Relaxed structures: P4/n SrBr2(110) on Imma MgB7(011)

1 cell of SrBr2(110) on 3 of MgB7(011), with [001] along [1-11]; the film is strained by +2.2% and −0.8% in the plane and −0.2% along its normal. The learned potential PET-MAD placed the film on the substrate, for up to three pairs of terminations. DFT then relaxed up to 6 Å on each side of the interface, with the rest of the substrate held and the rest of the film rigid, and the same atoms of each slab alone.

The interface (252 B, 60 Br, 36 Mg and 30 Sr atoms), relaxed in r2SCAN+rVV10:
378
Lattice="-2.9772 6.5951 0 -14.8862 -6.5951 0 0 0 57.6" pbc="T T F"
B -12.758 -4.416 7.064
B -11.058 -4.418 7.059
B -16.263 0.401 7.108
B -13.506 0.41 7.109
B -10.309 0.401 7.108
B -7.551 0.41 7.109
B -4.354 0.401 7.108
B -1.597 0.41 7.109
B -9.781 2.179 7.064
B -8.08 2.177 7.059
B -3.826 2.179 7.064
B -2.126 2.177 7.059
Mg -11.886 -2.177 7.207
Mg -5.931 -2.177 7.207
Mg -2.954 4.418 7.207
B -14.888 -0.608 7.349
B -8.934 -0.608 7.349
B -2.979 -0.608 7.349
B -14.885 -6.306 7.639
B -11.908 0.289 7.639
B -5.954 0.289 7.639
B -15.796 -3.606 8.035
B -13.976 -3.606 8.034
B -9.841 -3.606 8.035
B -14.885 1.001 7.984
B -8.931 1.001 7.984
B -2.976 1.001 7.984
B -10.999 2.99 8.034
B -6.864 2.989 8.035
B -5.044 2.99 8.034
B -14.884 -2.066 8.274
B -8.93 -2.066 8.274
B -5.953 4.529 8.274
B -14.887 -4.876 8.857
B -11.91 1.719 8.857
B -5.955 1.719 8.857
B -16.335 -2.499 9.317
B -13.434 -2.501 9.314
B -10.38 -2.499 9.317
B -7.48 -2.501 9.314
B -7.403 4.096 9.317
B -4.503 4.094 9.314
B -11.908 -1.728 9.45
B -5.954 -1.728 9.45
Mg -16.4 -0.088 9.407
Mg -13.374 -0.091 9.406
Mg -10.445 -0.088 9.407
Mg -7.42 -0.091 9.406
Mg -4.491 -0.088 9.407
Mg -1.465 -0.091 9.406
B -2.977 4.867 9.45
B -11.908 -5.122 9.749
B -13.42 -4.229 9.702
B -10.398 -4.228 9.704
B -8.931 1.473 9.749
B -2.977 1.473 9.749
B -10.442 2.366 9.702
B -7.421 2.367 9.704
B -4.488 2.366 9.702
B -1.466 2.367 9.704
B -14.885 -1.788 10.122
B -8.931 -1.788 10.122
B -5.953 4.807 10.122
B -14.886 -4.616 10.697
B -11.908 1.979 10.697
B -5.954 1.979 10.697
B -15.804 -3.074 10.97
B -13.966 -3.074 10.968
B -9.85 -3.074 10.97
B -8.012 -3.074 10.968
B -14.887 -0.208 11.01
B -8.932 -0.208 11.01
B -2.978 -0.208 11.01
B -6.872 3.521 10.97
B -5.034 3.521 10.968
B -11.909 -1.039 11.051
B -5.955 -1.039 11.051
B -2.977 5.556 11.051
B -14.886 -5.957 11.785
B -11.909 0.638 11.785
B -5.955 0.638 11.785
B -16.392 -0.431 11.906
B -13.38 -0.431 11.906
B -10.438 -0.431 11.906
B -7.426 -0.431 11.906
B -4.483 -0.431 11.906
B -1.471 -0.431 11.906
Mg -11.909 -4.718 11.96
Mg -8.932 1.877 11.96
Mg -2.977 1.877 11.96
B -12.836 -2.189 12.056
B -10.982 -2.189 12.056
B -6.881 -2.189 12.056
B -5.027 -2.189 12.056
B -3.904 4.406 12.056
B -2.05 4.406 12.056
B -13.959 -6.11 13.326
B -12.836 0.485 13.326
B -10.982 0.485 13.326
B -6.881 0.485 13.326
B -5.027 0.485 13.326
B -0.927 0.485 13.326
Mg -14.886 -3.581 13.423
Mg -8.932 -3.581 13.423
Mg -5.955 3.014 13.423
B -16.392 -1.274 13.476
B -13.38 -1.274 13.476
B -10.438 -1.274 13.476
B -7.426 -1.274 13.476
B -4.483 -1.274 13.476
B -4.448 5.321 13.476
B -11.909 -2.342 13.598
B -5.955 -2.342 13.598
B -2.977 4.253 13.598
B -14.886 -1.445 14.334
B -8.932 -1.445 14.334
B -11.909 -0.657 14.346
B -5.955 -0.657 14.346
B -5.955 5.15 14.334
B -2.977 5.938 14.346
B -12.836 -5.25 14.434
B -13.959 1.345 14.434
B -9.859 1.345 14.434
B -8.005 1.345 14.434
B -3.904 1.345 14.434
B -2.05 1.345 14.434
B -11.909 -3.718 14.667
B -8.932 2.877 14.667
B -2.977 2.877 14.667
B -14.886 0.075 15.288
B -8.932 0.075 15.288
B -2.977 0.075 15.288
B -13.38 -4.1 15.672
B -10.438 -4.1 15.672
B -14.886 -3.226 15.718
B -8.932 -3.226 15.718
B -10.403 2.495 15.672
B -7.461 2.495 15.672
B -4.448 2.495 15.672
B -1.506 2.495 15.672
B -5.955 3.369 15.718
Mg -16.375 -1.667 15.886
Mg -13.398 -1.667 15.886
Mg -10.42 -1.667 15.886
Mg -7.443 -1.667 15.886
Mg -4.466 -1.667 15.886
Mg -4.466 4.928 15.886
B -13.38 -5.83 16.101
B -11.909 -0.108 16.055
B -5.955 -0.109 16.055
B -13.415 0.765 16.101
B -10.403 0.765 16.101
B -7.461 0.765 16.101
B -4.448 0.765 16.101
B -1.506 0.765 16.101
B -2.977 6.487 16.055
B -11.909 -3.41 16.485
B -8.932 3.185 16.485
B -2.977 3.185 16.485
B -14.886 0.383 17.106
B -8.932 0.383 17.106
B -2.977 0.383 17.106
B -12.836 -4.68 17.339
B -10.982 -4.68 17.339
B -9.859 1.915 17.339
B -8.005 1.915 17.339
B -3.904 1.915 17.339
B -2.05 1.915 17.339
B -14.886 -2.678 17.427
B -8.932 -2.678 17.427
B -11.909 -1.889 17.439
B -5.955 -1.889 17.439
B -5.955 3.917 17.427
B -2.977 4.706 17.439
B -14.886 -0.992 18.175
B -8.932 -0.993 18.175
B -2.977 -0.993 18.175
B -16.357 -2.061 18.297
B -13.415 -2.061 18.297
B -10.403 -2.061 18.297
B -7.461 -2.061 18.297
B -7.426 4.534 18.297
B -4.483 4.534 18.297
Mg -14.886 -6.348 18.35
B -15.813 -3.82 18.447
B -13.959 -3.82 18.447
B -9.859 -3.82 18.447
Mg -11.909 0.247 18.35
Mg -5.955 0.247 18.35
B -10.982 2.775 18.447
B -6.881 2.775 18.447
B -5.027 2.775 18.447
B -15.813 -1.145 19.717
B -13.959 -1.145 19.717
B -9.859 -1.145 19.717
B -8.005 -1.145 19.717
B -3.904 -1.145 19.717
B -5.027 5.45 19.717
Mg -11.909 -5.212 19.813
Mg -8.932 1.384 19.813
Mg -2.977 1.383 19.813
B -16.357 -2.904 19.867
B -13.415 -2.904 19.867
B -10.403 -2.904 19.867
B -7.461 -2.904 19.867
B -7.426 3.691 19.867
B -4.483 3.691 19.867
B -14.886 -3.972 19.988
B -11.909 2.623 19.988
B -5.955 2.623 19.988
B -11.902 -3.103 20.736
B -14.885 -2.301 20.734
B -8.932 -2.298 20.721
B -8.931 3.534 20.738
B -2.989 3.516 20.741
B -5.945 4.29 20.73
B -16.946 -0.279 20.805
B -12.841 -0.272 20.817
B -10.991 -0.273 20.819
B -6.87 -0.271 20.802
B -5.024 -0.262 20.812
B -0.924 -0.264 20.817
B -5.948 1.273 21.049
B -14.878 -5.332 21.054
B -11.915 1.264 21.071
B -11.912 -1.55 21.65
B -5.943 -1.544 21.669
B -2.979 5.054 21.669
B -13.42 -5.725 22.029
B -11.921 -4.849 22.026
B -4.476 0.903 22.049
B -13.394 0.868 22.082
B -10.462 0.861 22.09
B -7.412 0.876 22.062
B -1.47 0.889 22.077
B -2.971 1.749 22.106
B -8.944 1.712 22.153
Mg -7.504 -3.312 22.279
Mg -13.371 -3.249 22.338
Mg -7.401 3.308 22.266
Mg -1.498 3.314 22.294
Mg -10.405 -3.277 22.357
B -14.887 -1.718 22.43
B -8.928 -1.625 22.36
B -7.383 -0.855 22.434
B -5.953 4.963 22.385
B -16.401 -0.856 22.472
B -13.372 -0.87 22.481
B -10.465 -0.853 22.478
B -4.489 -0.828 22.474
Mg -4.406 3.382 22.463
B -4.429 5.766 22.487
B -14.864 -5.054 22.926
B -11.945 1.511 22.926
B -5.921 1.571 22.88
B -11.907 -1.281 23.495
B -5.946 -1.219 23.495
B -2.997 5.334 23.523
B -16.943 0.26 23.737
B -11.03 0.261 23.747
B -6.8 0.299 23.667
B -5.012 0.318 23.717
B -0.935 0.281 23.746
B -11.95 -4.371 23.794
B -12.86 0.241 23.767
B -2.941 2.285 23.894
B -8.99 2.37 23.878
B -14.931 -3.475 23.952
B -5.978 3.008 24.021
B -8.957 -3.673 24.094
B -8.153 1.029 24.344
B -11.694 -2.733 24.362
B -13.566 -4.194 24.513
B -5.99 -2.603 24.563
Mg -8.388 -1.359 24.65
B -7.564 3.091 24.571
B -3.011 3.928 24.587
Mg -14.975 -1.196 24.705
Mg -3.128 -1.229 24.744
B -9.801 0.974 24.718
B -10.36 3.037 24.655
B -1.582 3.031 24.681
B -12.765 -5.599 24.807
B -10.572 -3.844 24.783
B -2.141 1.01 24.801
B -14.046 1.071 24.782
B -3.895 1.133 24.797
B -4.352 2.836 24.813
Br -1.305 1.601 26.704
Br -9.528 0.927 26.814
Sr -6.286 1.936 26.878
Sr -12.358 -4.137 27.206
Br -14.568 -1.943 27.259
Br -5.774 4.974 27.358
Br -6.512 -1.007 27.451
Sr -2.746 4.179 27.701
Br -12.801 0.97 27.786
Sr -8.033 -3.403 28.596
Br -4.298 1.996 29.217
Br -10.994 -2.386 29.334
Br -16.397 0.596 29.335
Br -8.066 2.612 29.464
Sr -4.504 -0.958 29.985
Sr -13.674 -0.839 30.024
Br -16.108 -3.079 30.689
Br -4.413 5.831 30.755
Br -7.873 -1.392 30.945
Br -11.244 1.306 30.975
Sr -14.479 -5.242 32.365
Sr -8.521 1.364 32.362
Br -12.906 -2.567 32.492
Br -14.406 0.723 32.493
Br -5.476 0.727 32.488
Br -6.949 4.033 32.487
Sr -9.858 -3.201 32.616
Sr -3.898 3.402 32.613
Br -10.426 -0.476 34.081
Br -2.247 1.16 34.078
Br -10.086 3.443 34.148
Br -16.946 -1.188 34.155
Sr -13.766 -0.967 35.027
Sr -4.84 -0.971 35.025
Br -13.993 -4.032 35.63
Br -7.288 0.915 35.632
Br -13.183 2.066 35.61
Br -5.159 4.032 35.605
Sr -0.694 0.032 36.583
Sr -10.244 1.431 36.58
Br -11.831 -1.105 37.532
Br -3.648 0.548 37.532
Br -15.615 -0.609 37.554
Br -8.751 4.021 37.559
Sr -12.056 -4.171 38.136
Sr -6.095 2.429 38.138
Br -11.852 2.647 39.008
Br -3.827 4.614 39.015
Br -15.396 -4.661 39.082
Br -8.688 0.294 39.083
Sr -15.964 -1.934 40.546
Sr -7.036 -1.945 40.549
Br -12.919 -2.571 40.672
Br -14.392 0.736 40.672
Br -5.463 0.73 40.676
Br -6.963 4.02 40.677
Sr -11.341 0.104 40.797
Sr -2.415 0.097 40.8
Br -9.69 -2.137 42.262
Br -17.529 0.145 42.332
Br -9.503 2.11 42.34
Br -2.983 2.822 42.265
Sr -12.283 -4.269 43.209
Sr -6.323 2.331 43.211
Br -14.731 -2.383 43.816
Br -6.55 -0.734 43.814
Br -12.602 0.734 43.789
Br -5.74 5.363 43.794
Sr -8.137 -3.266 44.767
Sr -2.801 4.728 44.764
Br -13.261 -5.799 45.697
Br -11.112 -2.637 45.718
Br -4.335 2.11 45.718
Br -8.141 2.625 45.69
Sr -4.556 -1.006 46.5
Sr -13.615 -0.745 46.493
Br -16.144 -2.681 47.254
Br -7.698 -1.583 47.254
Br -11.299 1.328 47.307
Br -4.432 5.922 47.294
Sr -14.481 -4.937 48.492
Sr -8.294 1.156 48.49
Sr -10.142 -3.062 48.691
Sr -3.989 3.111 48.698
Br -13.004 -2.331 49.043
Br -5.365 0.502 49.047
Br -14.594 0.858 49.066
Br -6.971 3.817 49.074
Br -9.588 -0.678 50.423
Br -1.844 1.893 50.413

The strained slab of P4/n SrBr2(110) alone (60 Br and 30 Sr atoms), relaxed in r2SCAN+rVV10:
90
Lattice="-2.9772 6.5951 0 -14.8862 -6.5951 0 0 0 38.4" pbc="T T F"
Br -17.51 0.146 6.936
Br -9.592 2.329 6.963
Sr -12.827 -4.376 8.095
Sr -6.901 2.249 8.112
Br -13.071 0.972 8.336
Br -5.982 5.112 8.342
Br -14.975 -2.367 8.572
Br -6.771 -0.695 8.574
Sr -8.276 -3.318 9.347
Sr -3.041 4.904 9.334
Br -11.268 -2.456 10.029
Br -4.418 2.136 10.045
Br -13.454 -5.836 10.579
Br -8.421 2.756 10.584
Sr -13.699 -0.765 10.937
Sr -4.726 -0.802 10.94
Br -1.638 -0.616 11.82
Br -11.493 1.387 11.831
Br -16.378 -2.981 11.941
Br -8.219 -1.312 11.934
Sr -14.649 -5.173 13.406
Sr -8.692 1.433 13.403
Br -13.076 -2.498 13.534
Br -14.577 0.792 13.534
Br -5.646 0.796 13.529
Br -7.12 4.103 13.529
Sr -10.029 -3.131 13.657
Sr -4.069 3.471 13.654
Br -10.597 -0.406 15.123
Br -2.417 1.23 15.119
Br -7.279 -3.083 15.189
Br -17.116 -1.118 15.197
Sr -13.937 -0.897 16.068
Sr -5.01 -0.901 16.067
Br -5.329 4.101 16.646
Br -10.376 -4.46 16.651
Br -14.163 -3.962 16.671
Br -7.458 0.984 16.673
Sr -0.865 0.101 17.625
Sr -10.415 1.5 17.621
Br -5.944 -2.504 18.6
Br -12.002 -1.035 18.573
Br -15.785 -0.54 18.595
Br -3.819 0.617 18.573
Sr -12.226 -4.102 19.177
Sr -6.266 2.499 19.18
Br -9.046 -3.878 20.049
Br -15.567 -4.591 20.123
Br -8.859 0.364 20.124
Br -3.997 4.683 20.056
Sr -16.135 -1.864 21.587
Sr -7.206 -1.875 21.59
Br -13.089 -2.501 21.713
Br -14.563 0.805 21.713
Br -5.633 0.8 21.718
Br -7.134 4.09 21.718
Sr -11.512 0.174 21.838
Sr -2.586 0.166 21.841
Br -9.861 -2.068 23.303
Br -3.154 2.891 23.307
Br -14.722 -6.38 23.373
Br -9.673 2.18 23.381
Sr -12.453 -4.199 24.251
Sr -6.493 2.4 24.252
Br -2.933 -1.162 24.835
Br -12.772 0.804 24.83
Br -14.901 -2.313 24.857
Br -6.72 -0.665 24.856
Sr -8.308 -3.196 25.809
Sr -2.972 4.798 25.805
Br -13.432 -5.729 26.738
Br -8.312 2.694 26.731
Br -11.283 -2.567 26.76
Br -4.505 2.18 26.759
Sr -4.727 -0.936 27.541
Sr -13.785 -0.675 27.534
Br -16.314 -2.612 28.295
Br -7.869 -1.514 28.295
Br -1.625 -0.604 28.335
Br -11.469 1.397 28.348
Sr -14.651 -4.867 29.533
Sr -8.464 1.225 29.531
Sr -10.312 -2.992 29.733
Sr -4.16 3.18 29.739
Br -13.175 -2.261 30.084
Br -5.536 0.572 30.088
Br -14.765 0.928 30.107
Br -7.141 3.887 30.115
Br -9.758 -0.608 31.464
Br -2.015 1.962 31.454

The interface (252 B, 60 Br, 36 Mg and 30 Sr atoms), relaxed in r2SCAN+rVV10:
378
Lattice="-2.9772 6.5951 0 -14.8862 -6.5951 0 0 0 57.6" pbc="T T F"
B -12.758 -4.416 7.063
B -11.058 -4.418 7.058
B -16.263 0.401 7.107
B -13.506 0.41 7.109
B -10.309 0.401 7.107
B -7.551 0.41 7.109
B -4.354 0.401 7.107
B -1.597 0.41 7.109
B -9.781 2.179 7.063
B -8.08 2.177 7.058
B -3.826 2.179 7.063
B -2.126 2.177 7.058
Mg -11.886 -2.177 7.206
Mg -5.931 -2.177 7.206
Mg -2.954 4.418 7.206
B -14.888 -0.608 7.348
B -8.934 -0.608 7.348
B -2.979 -0.608 7.348
B -14.885 -6.306 7.639
B -11.908 0.289 7.639
B -5.954 0.289 7.639
B -15.796 -3.606 8.034
B -13.976 -3.606 8.033
B -9.841 -3.606 8.034
B -14.885 1.001 7.983
B -8.931 1.001 7.983
B -2.976 1.001 7.983
B -10.999 2.99 8.033
B -6.864 2.989 8.034
B -5.044 2.99 8.033
B -14.884 -2.066 8.273
B -8.93 -2.066 8.273
B -5.953 4.529 8.273
B -14.887 -4.876 8.856
B -11.91 1.719 8.856
B -5.955 1.719 8.856
B -16.335 -2.499 9.316
B -13.434 -2.501 9.313
B -10.38 -2.499 9.316
B -7.48 -2.501 9.313
B -7.403 4.096 9.316
B -4.503 4.094 9.313
B -11.908 -1.728 9.449
B -5.954 -1.728 9.449
Mg -16.4 -0.088 9.406
Mg -13.374 -0.091 9.405
Mg -10.445 -0.088 9.406
Mg -7.42 -0.091 9.405
Mg -4.491 -0.088 9.406
Mg -1.465 -0.091 9.405
B -2.977 4.867 9.449
B -11.908 -5.122 9.748
B -13.42 -4.229 9.701
B -10.398 -4.228 9.703
B -8.931 1.473 9.748
B -2.977 1.473 9.748
B -10.442 2.366 9.701
B -7.421 2.367 9.703
B -4.488 2.366 9.701
B -1.466 2.367 9.703
B -14.885 -1.788 10.122
B -8.931 -1.788 10.122
B -5.953 4.807 10.122
B -14.886 -4.616 10.697
B -11.908 1.979 10.697
B -5.954 1.979 10.697
B -15.804 -3.074 10.969
B -13.966 -3.074 10.967
B -9.85 -3.074 10.969
B -8.012 -3.074 10.967
B -14.887 -0.208 11.009
B -8.932 -0.208 11.009
B -2.978 -0.208 11.009
B -6.872 3.521 10.969
B -5.034 3.521 10.967
B -11.909 -1.039 11.05
B -5.955 -1.039 11.05
B -2.977 5.556 11.05
B -14.886 -5.957 11.784
B -11.909 0.638 11.784
B -5.955 0.638 11.784
B -16.392 -0.431 11.905
B -13.38 -0.431 11.905
B -10.438 -0.431 11.905
B -7.426 -0.431 11.905
B -4.483 -0.431 11.905
B -1.471 -0.431 11.905
Mg -11.909 -4.718 11.959
Mg -8.932 1.877 11.959
Mg -2.977 1.877 11.959
B -12.836 -2.189 12.055
B -10.982 -2.189 12.055
B -6.881 -2.189 12.055
B -5.027 -2.189 12.055
B -3.904 4.406 12.055
B -2.05 4.406 12.055
B -13.959 -6.11 13.326
B -12.836 0.485 13.326
B -10.982 0.485 13.326
B -6.881 0.485 13.326
B -5.027 0.485 13.326
B -0.927 0.485 13.326
Mg -14.886 -3.581 13.422
Mg -8.932 -3.581 13.422
Mg -5.955 3.014 13.422
B -16.392 -1.274 13.476
B -13.38 -1.274 13.476
B -10.438 -1.274 13.476
B -7.426 -1.274 13.476
B -4.483 -1.274 13.476
B -4.448 5.321 13.476
B -11.909 -2.342 13.597
B -5.955 -2.342 13.597
B -2.977 4.253 13.597
B -14.886 -1.445 14.334
B -8.932 -1.445 14.334
B -11.909 -0.657 14.345
B -5.955 -0.657 14.345
B -5.955 5.15 14.334
B -2.977 5.938 14.345
B -12.836 -5.25 14.433
B -13.959 1.345 14.433
B -9.859 1.345 14.433
B -8.005 1.345 14.433
B -3.904 1.345 14.433
B -2.05 1.345 14.433
B -11.909 -3.718 14.666
B -8.932 2.877 14.666
B -2.977 2.877 14.666
B -14.886 0.075 15.287
B -8.932 0.075 15.287
B -2.977 0.075 15.287
B -13.38 -4.1 15.672
B -10.438 -4.1 15.672
B -14.886 -3.226 15.717
B -8.932 -3.226 15.717
B -10.403 2.495 15.672
B -7.461 2.495 15.672
B -4.448 2.495 15.672
B -1.506 2.495 15.672
B -5.955 3.369 15.717
Mg -16.375 -1.667 15.886
Mg -13.398 -1.667 15.886
Mg -10.42 -1.667 15.886
Mg -7.443 -1.667 15.886
Mg -4.466 -1.667 15.886
Mg -4.466 4.928 15.886
B -13.38 -5.83 16.1
B -11.909 -0.108 16.054
B -5.955 -0.109 16.054
B -13.415 0.765 16.1
B -10.403 0.765 16.1
B -7.461 0.765 16.1
B -4.448 0.765 16.1
B -1.506 0.765 16.1
B -2.977 6.487 16.054
B -11.909 -3.41 16.484
B -8.932 3.185 16.484
B -2.977 3.185 16.484
B -14.886 0.383 17.105
B -8.932 0.383 17.105
B -2.977 0.383 17.105
B -12.836 -4.68 17.338
B -10.982 -4.68 17.338
B -9.859 1.915 17.338
B -8.005 1.915 17.338
B -3.904 1.915 17.338
B -2.05 1.915 17.338
B -14.886 -2.678 17.426
B -8.932 -2.678 17.426
B -11.909 -1.889 17.438
B -5.955 -1.889 17.438
B -5.955 3.917 17.426
B -2.977 4.706 17.438
B -14.886 -0.992 18.174
B -8.932 -0.993 18.174
B -2.977 -0.993 18.174
Mg -14.886 -6.348 18.349
B -16.357 -2.061 18.296
B -13.415 -2.061 18.296
B -10.403 -2.061 18.296
B -7.461 -2.061 18.296
Mg -11.909 0.247 18.349
Mg -5.955 0.247 18.349
B -7.426 4.534 18.296
B -4.483 4.534 18.296
B -15.813 -3.82 18.446
B -13.959 -3.82 18.446
B -9.859 -3.82 18.446
B -10.982 2.775 18.446
B -6.881 2.775 18.446
B -5.027 2.775 18.446
B -15.813 -1.145 19.716
B -13.959 -1.145 19.716
B -9.859 -1.145 19.716
B -8.005 -1.145 19.716
B -3.904 -1.145 19.716
B -5.027 5.45 19.716
Mg -11.909 -5.212 19.812
Mg -8.932 1.384 19.812
Mg -2.977 1.383 19.812
B -16.357 -2.904 19.866
B -13.415 -2.904 19.866
B -10.403 -2.904 19.866
B -7.461 -2.904 19.866
B -7.426 3.691 19.866
B -4.483 3.691 19.866
B -14.886 -3.972 19.988
B -11.909 2.623 19.988
B -5.955 2.623 19.988
B -11.917 -3.107 20.738
B -14.887 -2.303 20.731
B -8.927 -2.298 20.732
B -8.931 3.504 20.727
B -2.973 3.529 20.732
B -5.953 4.297 20.73
B -16.936 -0.271 20.822
B -12.837 -0.264 20.812
B -10.989 -0.273 20.813
B -6.88 -0.275 20.813
B -5.03 -0.275 20.815
B -0.917 -0.268 20.825
B -14.882 -5.327 21.069
B -11.905 1.267 21.065
B -5.954 1.258 21.062
B -11.915 -1.548 21.648
B -5.957 -1.554 21.651
B -2.97 5.041 21.682
B -11.918 -4.839 22.03
B -10.437 0.873 22.048
B -13.423 -5.717 22.073
B -13.386 0.883 22.08
B -7.433 0.869 22.067
B -4.492 0.859 22.078
B -1.462 0.867 22.098
B -8.94 1.748 22.055
B -2.975 1.692 22.186
Mg -10.4 -3.295 22.272
Mg -7.409 -3.244 22.342
Mg -7.416 3.294 22.298
Mg -4.473 3.289 22.288
Mg -1.496 3.291 22.321
Mg -13.404 -3.253 22.354
B -14.893 -1.678 22.409
B -8.932 -1.716 22.437
B -5.943 4.914 22.41
B -16.403 -0.856 22.483
B -10.438 -0.854 22.473
B -7.416 -0.859 22.475
B -4.496 -0.86 22.467
B -13.368 -0.85 22.471
B -4.424 5.73 22.483
B -11.892 1.532 22.936
B -5.962 1.531 22.903
B -14.861 -5.072 22.959
B -11.917 -1.269 23.481
B -5.953 -1.256 23.494
B -2.977 5.329 23.513
B -0.916 0.248 23.728
B -5.054 0.273 23.712
B -11.969 -4.358 23.815
B -16.926 0.239 23.757
B -12.832 0.265 23.754
B -10.97 0.267 23.752
B -6.886 0.274 23.752
B -8.947 2.291 23.786
B -8.97 -3.491 23.976
B -2.974 2.25 24.008
B -5.935 2.965 23.96
B -14.928 -3.494 24.071
B -11.797 -2.748 24.285
B -8.712 3.905 24.389
B -10.49 2.542 24.556
B -4.413 3.063 24.634
B -13.479 -4.085 24.656
B -10.559 -3.809 24.662
Mg -14.803 -1.137 24.706
Mg -8.905 -1.091 24.661
B -1.586 3.151 24.697
B -3.009 3.953 24.66
B -12.77 -5.576 24.84
B -2.136 0.817 24.79
B -3.858 0.884 24.795
B -14.026 1.109 24.758
B -9.765 1.086 24.842
B -8.048 1.147 24.782
B -7.544 2.814 24.763
Mg -6.376 5.08 24.82
Br -1.269 1.032 26.726
Br -4.733 0.955 26.852
Sr -11.985 1.985 26.908
Br -8.26 -1.574 27.005
Br -13.695 -0.669 27.309
Br -5.805 4.403 27.422
Sr -7.722 1.857 27.642
Sr -2.936 3.275 27.744
Sr -13.214 -5.495 27.793
Br -11.43 -3.217 27.909
Br -10.271 0.875 29.177
Br -14.922 -3.356 29.27
Br -5.922 -2.162 29.259
Br -3.065 5.702 29.499
Sr -12.188 -1.419 30.229
Sr -3.25 -1.32 30.328
Br -3.093 1.771 30.668
Br -6.685 2.108 30.738
Br -14.734 0.313 30.756
Br -9.68 -3.03 31.037
Sr -16.294 -2.32 31.781
Sr -9.721 2.876 31.778
Br -13.34 -2.836 32.73
Br -5.157 -1.184 32.73
Br -11.215 0.285 32.757
Br -4.351 4.916 32.752
Sr -10.893 -4.718 33.336
Sr -4.933 1.883 33.334
Br -16.139 -0.307 34.213
Br -8.113 1.659 34.206
Br -8.3 -2.583 34.281
Br -1.592 2.372 34.28
Sr -1.024 -0.355 35.744
Sr -9.953 -0.344 35.747
Br -11.526 -3.019 35.874
Br -13.002 0.286 35.875
Br -4.07 0.282 35.87
Br -5.573 3.571 35.87
Sr -14.573 -2.385 35.998
Sr -5.647 -2.393 35.995
Br -14.005 -5.11 37.463
Br -7.298 -0.151 37.46
Br -10.463 2.196 37.537
Br -2.437 4.161 37.53
Sr -10.665 -4.619 38.409
Sr -4.705 1.98 38.407
Br -10.439 -1.554 39.012
Br -14.226 -1.057 38.992
Br -2.257 0.094 39.014
Br -7.364 3.572 38.987
Sr -17.164 -0.422 39.962
Sr -8.851 0.977 39.965
Br -12.6 -4.482 40.914
Br -5.897 0.461 40.914
Br -11.794 1.618 40.936
Br -3.772 3.583 40.941
Sr -12.376 -1.415 41.518
Sr -3.45 -1.42 41.52
Br -15.556 -1.638 42.39
Br -8.696 2.99 42.397
Br -9.035 -0.925 42.464
Br -0.857 0.715 42.465
Sr -8.467 -3.653 43.928
Sr -2.51 2.954 43.931
Br -11.513 -3.015 44.054
Br -13.017 0.273 44.054
Br -4.082 0.279 44.058
Br -5.559 3.584 44.059
Sr -13.09 -5.69 44.179
Sr -7.13 0.912 44.182
Br -14.805 -3.479 45.635
Br -6.634 -1.835 45.644
Br -9.924 0.866 45.75
Br -3.053 5.469 45.76
Sr -12.135 -1.285 46.642
Sr -3.164 -1.318 46.64
Br -14.869 0.239 47.003
Br -6.853 2.237 47.002
Br -9.701 -3.002 47.514
Br -2.878 1.637 47.496
Sr -16.354 -2.211 48.241
Sr -9.68 2.77 48.233
Br -13.396 -2.885 49.012
Br -5.197 -1.199 49.013
Br -11.497 0.46 49.245
Br -4.41 4.593 49.239
Sr -11.255 -4.896 49.484
Sr -5.331 1.739 49.477
Br -15.938 -0.384 50.638
Br -8.031 1.821 50.614

The strained slab of P4/n SrBr2(110) alone (60 Br and 30 Sr atoms), relaxed in r2SCAN+rVV10:
90
Lattice="-2.9772 6.5951 0 -14.8862 -6.5951 0 0 0 38.4" pbc="T T F"
Br -8.407 -0.983 6.94
Br -15.558 -4.984 6.952
Br -11.827 -2.629 8.333
Br -4.203 0.2 8.317
Br -13.424 0.556 8.298
Br -5.807 3.516 8.291
Sr -8.969 -3.359 8.674
Sr -2.827 2.807 8.666
Sr -13.311 -5.235 8.876
Sr -7.128 0.855 8.877
Br -14.981 -2.979 10.108
Br -6.542 -1.883 10.116
Br -10.13 1.021 10.061
Br -3.266 5.618 10.076
Sr -3.394 -1.308 10.866
Sr -12.452 -1.037 10.873
Br -3.168 1.802 11.645
Br -9.945 -2.944 11.651
Br -15.077 0.495 11.674
Br -6.976 2.317 11.68
Sr -16.521 -2.175 12.604
Sr -9.948 3.021 12.601
Br -13.567 -2.691 13.553
Br -5.384 -1.039 13.553
Br -11.442 0.431 13.58
Br -4.578 5.061 13.574
Sr -11.12 -4.573 14.159
Sr -5.16 2.028 14.157
Br -16.366 -0.162 15.036
Br -8.34 1.805 15.029
Br -8.527 -2.438 15.103
Br -1.819 2.518 15.103
Sr -10.18 -0.199 16.57
Sr -1.251 -0.21 16.567
Br -11.752 -2.874 16.697
Br -13.229 0.432 16.698
Br -4.296 0.428 16.692
Br -5.8 3.716 16.692
Sr -14.8 -2.24 16.821
Sr -5.874 -2.247 16.818
Br -14.232 -4.965 18.286
Br -7.525 -0.006 18.283
Br -10.69 2.342 18.36
Br -2.664 4.307 18.352
Sr -10.892 -4.474 19.231
Sr -4.932 2.125 19.23
Br -10.665 -1.409 19.835
Br -14.453 -0.911 19.815
Br -2.484 0.239 19.837
Br -7.591 3.718 19.81
Sr -17.391 -0.276 20.785
Sr -9.078 1.123 20.788
Br -12.827 -4.336 21.736
Br -6.124 0.607 21.737
Br -12.021 1.763 21.759
Br -3.999 3.728 21.764
Sr -12.603 -1.269 22.341
Sr -3.677 -1.275 22.343
Br -15.783 -1.493 23.213
Br -8.923 3.136 23.22
Br -9.262 -0.78 23.287
Br -1.084 0.86 23.287
Sr -8.694 -3.507 24.751
Sr -2.736 3.099 24.754
Br -11.74 -2.87 24.876
Br -13.243 0.419 24.876
Br -4.309 0.424 24.881
Br -5.786 3.729 24.882
Sr -13.317 -5.545 25.002
Sr -7.357 1.058 25.005
Br -15.031 -3.334 26.458
Br -6.861 -1.69 26.467
Br -10.151 1.012 26.573
Br -3.28 5.614 26.582
Sr -3.391 -1.172 27.463
Sr -12.362 -1.139 27.465
Br -15.096 0.385 27.826
Br -7.08 2.383 27.824
Br -9.928 -2.857 28.337
Br -3.105 1.783 28.318
Sr -16.581 -2.065 29.064
Sr -9.907 2.915 29.056
Br -13.623 -2.739 29.835
Br -5.424 -1.054 29.836
Br -11.724 0.605 30.068
Br -4.636 4.738 30.061
Sr -11.481 -4.751 30.306
Sr -5.558 1.884 30.3
Br -8.258 1.966 31.437
Br -16.165 -0.239 31.46
